Relaxed structures: I4/m CsAgO(110) on I-42d ZnSnSb2(101)

2 cells of CsAgO(110) on 2 of ZnSnSb2(101), with [001] along [010]; the film is strained by +2.2% and −1.5% in the plane and +0.1% along its normal. The learned potential PET-MAD placed the film on the substrate, for up to three pairs of terminations. DFT then relaxed up to 6 Å on each side of the interface, with the rest of the substrate held and the rest of the film rigid, and the same atoms of each slab alone.

The interface (24 Ag, 24 Cs, 24 O, 32 Sb, 16 Sn and 16 Zn atoms), relaxed in r2SCAN+rVV10:
136
Lattice="6.2872 0 0 0 14.0958 0 0 0 56" pbc="T T F"
Sb 2.223 11.425 6.704
Sb 1.615 2.175 7.583
Sb 4.32 9.411 7.716
Zn 2.807 13.868 7.71
Zn 5.15 6.593 7.997
Sn 3.348 4.479 8.449
Sn 0.136 11.216 8.635
Sb 1.272 6.342 9.299
Sb 4.813 13.465 9.335
Sn 0.147 1.604 9.947
Sn 3.009 8.496 10.078
Sb 4.675 3.656 10.855
Sb 1.589 10.729 10.989
Zn 3.227 12.785 11.377
Zn 6.246 5.642 11.462
Sb 1.74 0.748 12.132
Sb 4.884 7.795 12.132
Zn 3.144 2.86 12.836
Zn 0 9.908 12.836
Sb 1.572 4.897 13.389
Sb 4.715 11.945 13.389
Sn 0 0.037 14.243
Sn 3.144 7.085 14.243
Sb 4.547 2.15 14.946
Sb 1.404 9.197 14.946
Sn 0 4.262 15.649
Sn 3.144 11.31 15.649
Sb 4.715 6.45 16.503
Sb 1.572 13.498 16.503
Zn 3.144 1.439 17.056
Zn 0 8.487 17.056
Sb 1.74 3.552 17.76
Sb 4.884 10.6 17.76
Zn 3.144 5.664 18.463
Zn 0 12.712 18.463
Sb 4.715 0.654 19.016
Sb 1.572 7.702 19.016
Sn 0 2.841 19.87
Sn 3.144 9.889 19.87
Sb 4.547 4.954 20.573
Sb 1.404 12.002 20.573
Sn 3.144 0.019 21.276
Sn 0 7.067 21.276
Sb 1.572 2.206 22.131
Sb 4.715 9.254 22.131
Zn 3.144 4.244 22.683
Zn 0 11.291 22.683
Sb 1.763 6.378 23.405
Sb 4.871 13.409 23.364
Zn 0.044 1.344 24.111
Zn 3.155 8.51 24.137
Sb 4.815 3.468 24.541
Sb 1.537 10.494 24.643
Sn 6.231 5.743 25.474
Sn 3.202 12.604 25.48
Sb 1.342 0.532 26.285
Sb 4.697 7.994 26.292
Sn 2.981 2.785 26.548
Sn 0.501 9.856 27.218
Sb 1.5 4.864 27.669
Sb 4.81 11.921 27.691
Zn 3.374 6.653 28.09
Zn 6.032 0.094 28.414
Sb 4.872 2.544 28.556
Ag 3.745 4.712 30.133
O 3.533 6.826 30.081
Cs 0.222 7.239 30.075
Cs 3.21 9.742 30.197
O 0.301 13.989 30.339
O 3.698 2.52 30.364
Ag 0.084 11.889 30.448
Cs 3.21 13.785 30.361
O 6.215 9.874 30.695
Cs 0.905 2.913 30.896
Ag 3.505 6.764 32.178
Ag 3.911 2.726 32.415
Ag 0.25 13.944 32.415
Ag 0.268 9.908 32.661
O 3.53 6.873 34.239
Ag 3.623 4.848 34.345
O 3.737 2.813 34.452
O 0.388 13.999 34.465
Cs 0.455 2.721 34.63
Cs 0.461 6.966 34.638
Cs 3.598 9.769 34.63
Ag 0.475 11.959 34.575
Cs 3.605 14.014 34.638
O 0.543 9.918 34.69
Cs 3.6 2.722 37.463
Cs 3.604 6.965 37.471
Cs 0.456 9.77 37.463
Cs 0.46 14.013 37.471
O 0.457 2.805 37.578
Ag 0.459 4.844 37.582
O 0.461 6.883 37.59
O 3.601 9.853 37.578
Ag 3.602 11.892 37.582
O 3.604 13.931 37.59
Ag 0.455 2.801 39.626
Ag 0.462 6.885 39.64
Ag 3.598 9.849 39.626
Ag 3.606 13.933 39.64
O 0.451 2.804 41.673
Ag 0.458 4.842 41.683
O 0.466 6.88 41.69
O 3.594 9.852 41.673
Ag 3.602 11.89 41.683
O 3.61 13.928 41.69
Cs 3.598 2.721 41.795
Cs 3.605 6.966 41.803
Cs 0.455 9.769 41.795
Cs 0.461 14.014 41.803
Cs 0.456 2.722 44.628
Cs 0.46 6.965 44.636
Cs 3.6 9.77 44.628
Cs 3.604 14.013 44.636
O 3.601 2.805 44.743
Ag 3.602 4.844 44.748
O 0.457 9.853 44.743
Ag 0.459 11.892 44.748
O 3.604 6.883 44.755
O 0.461 13.931 44.755
Ag 3.594 2.795 46.793
Ag 3.611 6.886 46.805
Ag 0.451 9.843 46.793
Ag 0.467 13.934 46.805
O 3.595 2.79 48.838
O 3.61 6.889 48.85
O 0.452 9.838 48.838
O 0.467 13.937 48.85
Ag 3.605 4.841 48.878
Ag 0.462 11.888 48.878
Cs 3.608 0.018 49.194
Cs 0.462 2.616 49.198
Cs 0.464 7.066 49.194
Cs 3.606 9.664 49.198

The strained slab of I4/m CsAgO(110) alone (24 Ag, 24 Cs and 24 O atoms), relaxed in r2SCAN+rVV10:
72
Lattice="6.2872 0 0 0 14.0958 0 0 0 33.6" pbc="T T F"
Cs 3.617 0.032 7.298
Cs 0.473 2.628 7.305
Cs 0.475 7.08 7.296
Cs 3.619 9.676 7.307
O 3.618 2.809 7.579
Ag 3.62 4.853 7.553
O 3.622 6.898 7.58
O 0.473 9.857 7.579
Ag 0.474 11.901 7.553
O 0.474 13.946 7.58
Ag 3.609 2.825 9.625
Ag 3.614 6.878 9.627
Ag 0.466 9.872 9.625
Ag 0.468 13.925 9.628
O 3.601 2.81 11.674
Ag 3.603 4.851 11.681
O 3.606 6.892 11.677
O 0.459 9.857 11.675
Ag 0.46 11.898 11.681
O 0.462 13.939 11.678
Cs 0.46 2.727 11.795
Cs 0.467 6.973 11.803
Cs 3.603 9.775 11.795
Cs 3.61 14.021 11.803
Cs 3.605 2.728 14.628
Cs 3.609 6.971 14.636
Cs 0.461 9.776 14.628
Cs 0.465 14.019 14.636
O 0.462 2.812 14.743
Ag 0.464 4.851 14.747
O 3.606 9.86 14.743
Ag 3.607 11.898 14.747
O 0.466 6.889 14.755
O 3.609 13.937 14.755
Ag 0.46 2.808 16.791
Ag 0.467 6.891 16.805
Ag 3.603 9.855 16.791
Ag 3.611 13.939 16.805
O 0.456 2.81 18.839
Ag 0.463 4.848 18.848
O 3.599 9.858 18.839
Ag 3.607 11.896 18.848
O 0.471 6.887 18.855
O 3.615 13.935 18.855
Cs 3.603 2.727 18.96
Cs 3.61 6.973 18.969
Cs 0.46 9.775 18.96
Cs 0.467 14.021 18.969
Cs 0.461 2.728 21.793
Cs 0.465 6.971 21.801
Cs 3.605 9.776 21.793
Cs 3.609 14.019 21.801
O 3.606 2.812 21.908
Ag 3.607 4.851 21.913
O 3.609 6.889 21.92
O 0.462 9.86 21.908
Ag 0.464 11.898 21.913
O 0.466 13.937 21.92
Ag 3.599 2.801 23.958
Ag 3.616 6.892 23.97
Ag 0.456 9.849 23.958
Ag 0.472 13.94 23.97
O 3.6 2.797 26.003
Ag 3.611 4.847 26.043
O 3.615 6.895 26.015
O 0.457 9.845 26.003
Ag 0.467 11.895 26.043
O 0.472 13.943 26.015
Cs 3.613 0.024 26.359
Cs 0.467 2.623 26.363
Cs 0.469 7.072 26.359
Cs 3.611 9.67 26.363

The interface (24 Ag, 24 Cs, 24 O, 32 Sb, 16 Sn and 16 Zn atoms), relaxed in r2SCAN+rVV10:
136
Lattice="6.2872 0 0 0 14.0958 0 0 0 57.6" pbc="T T F"
Sb 1.28 12.25 6.855
Zn 3.085 10.64 7.555
Sb 1.394 2.266 8.227
Sb 4.846 8.985 8.349
Zn 2.605 14.025 8.254
Sn 6.275 11.303 9.185
Sb 1.31 6.49 9.634
Sn 2.802 4.18 9.689
Sb 4.528 13.423 9.929
Sn 6.279 1.442 10.553
Sn 3.132 8.46 10.562
Sb 1.58 10.671 11.45
Sb 4.813 3.67 11.515
Zn 0.104 5.778 11.902
Zn 3.117 12.711 12.012
Sb 1.74 0.748 12.686
Sb 4.884 7.795 12.686
Zn 3.144 2.86 13.389
Zn 0 9.908 13.389
Sb 1.572 4.897 13.942
Sb 4.715 11.945 13.942
Sn 0 0.037 14.796
Sn 3.144 7.085 14.796
Sb 4.547 2.15 15.499
Sb 1.404 9.197 15.499
Sn 0 4.262 16.203
Sn 3.144 11.31 16.203
Sb 4.715 6.45 17.057
Sb 1.572 13.498 17.057
Zn 3.144 1.439 17.609
Zn 0 8.487 17.609
Sb 1.74 3.552 18.313
Sb 4.884 10.6 18.313
Zn 3.144 5.664 19.016
Zn 0 12.712 19.016
Sb 4.715 0.654 19.569
Sb 1.572 7.702 19.569
Sn 0 2.841 20.423
Sn 3.144 9.889 20.423
Sb 4.547 4.954 21.126
Sb 1.404 12.002 21.126
Sn 3.144 0.019 21.83
Sn 0 7.067 21.83
Sb 1.572 2.206 22.684
Sb 4.715 9.254 22.684
Zn 3.144 4.244 23.237
Zn 0 11.291 23.237
Sb 1.745 6.373 23.934
Sb 4.874 13.381 23.925
Zn 0.011 1.376 24.642
Zn 3.169 8.482 24.706
Sb 4.782 3.471 25.087
Sb 1.465 10.422 25.24
Sn 6.209 5.734 26.036
Sn 3.138 12.576 26.009
Sb 1.46 0.652 26.701
Sb 4.454 7.759 26.903
Sn 3.106 2.908 27.279
Sn 0.149 9.742 27.719
Sb 1.786 5.262 28.132
Sb 4.511 11.807 28.327
Zn 5.766 14.086 28.272
Sb 4.749 2.098 29.355
Zn 0.253 3.912 29.806
Cs 0.167 7.202 31.332
Cs 0.096 11.326 31.634
Cs 3.153 13.835 31.64
O 0.32 4.173 31.695
Ag 0.199 2.025 31.896
Cs 3.324 4.385 31.917
O 3.457 7.11 32.041
Ag 3.305 9.135 31.997
O 0.12 14.088 32.036
O 3.158 11.145 32.081
Ag 0.153 4.194 33.79
Ag 0.063 0.091 34.057
Ag 3.292 7.158 34.072
Ag 3.173 11.172 34.102
O 0.037 4.238 35.825
Ag 0.033 2.202 35.964
O 0.027 0.169 36.105
O 3.166 7.136 36.119
Ag 3.174 9.177 36.14
O 3.182 11.219 36.148
Cs 3.192 0.03 36.179
Cs 3.185 4.276 36.17
Cs 0.048 7.078 36.179
Cs 0.041 11.324 36.17
Cs 0.047 0.032 39.011
Cs 0.043 4.275 39.003
Cs 3.19 7.08 39.011
Cs 3.187 11.323 39.003
O 3.191 0.114 39.13
Ag 3.189 2.153 39.123
O 3.187 4.192 39.118
O 0.047 7.162 39.13
Ag 0.045 9.2 39.123
O 0.044 11.239 39.118
Ag 3.193 0.112 41.18
Ag 3.185 4.196 41.166
Ag 0.049 7.16 41.18
Ag 0.041 11.244 41.166
O 3.197 0.116 43.23
Ag 3.189 2.155 43.223
O 3.181 4.193 43.214
O 0.053 7.164 43.23
Ag 0.045 9.203 43.223
O 0.037 11.241 43.214
Cs 0.048 0.03 43.344
Cs 0.041 4.276 43.335
Cs 3.192 7.078 43.344
Cs 3.185 11.324 43.335
Cs 3.19 0.032 46.176
Cs 3.187 4.275 46.169
Cs 0.047 7.08 46.176
Cs 0.043 11.323 46.169
O 0.047 0.114 46.295
Ag 0.045 2.153 46.288
O 0.044 4.192 46.283
O 3.191 7.162 46.295
Ag 3.189 9.2 46.288
O 3.187 11.239 46.283
Ag 0.054 0.111 48.345
Ag 0.038 4.202 48.334
Ag 3.197 7.159 48.345
Ag 3.181 11.25 48.334
O 0.053 0.108 50.39
Ag 0.049 2.156 50.418
O 0.038 4.206 50.378
O 3.197 7.156 50.39
Ag 3.192 9.204 50.418
O 3.182 11.254 50.378
Cs 3.193 4.381 50.738
Cs 0.051 6.979 50.734
Cs 0.049 11.428 50.738
Cs 3.195 14.027 50.734
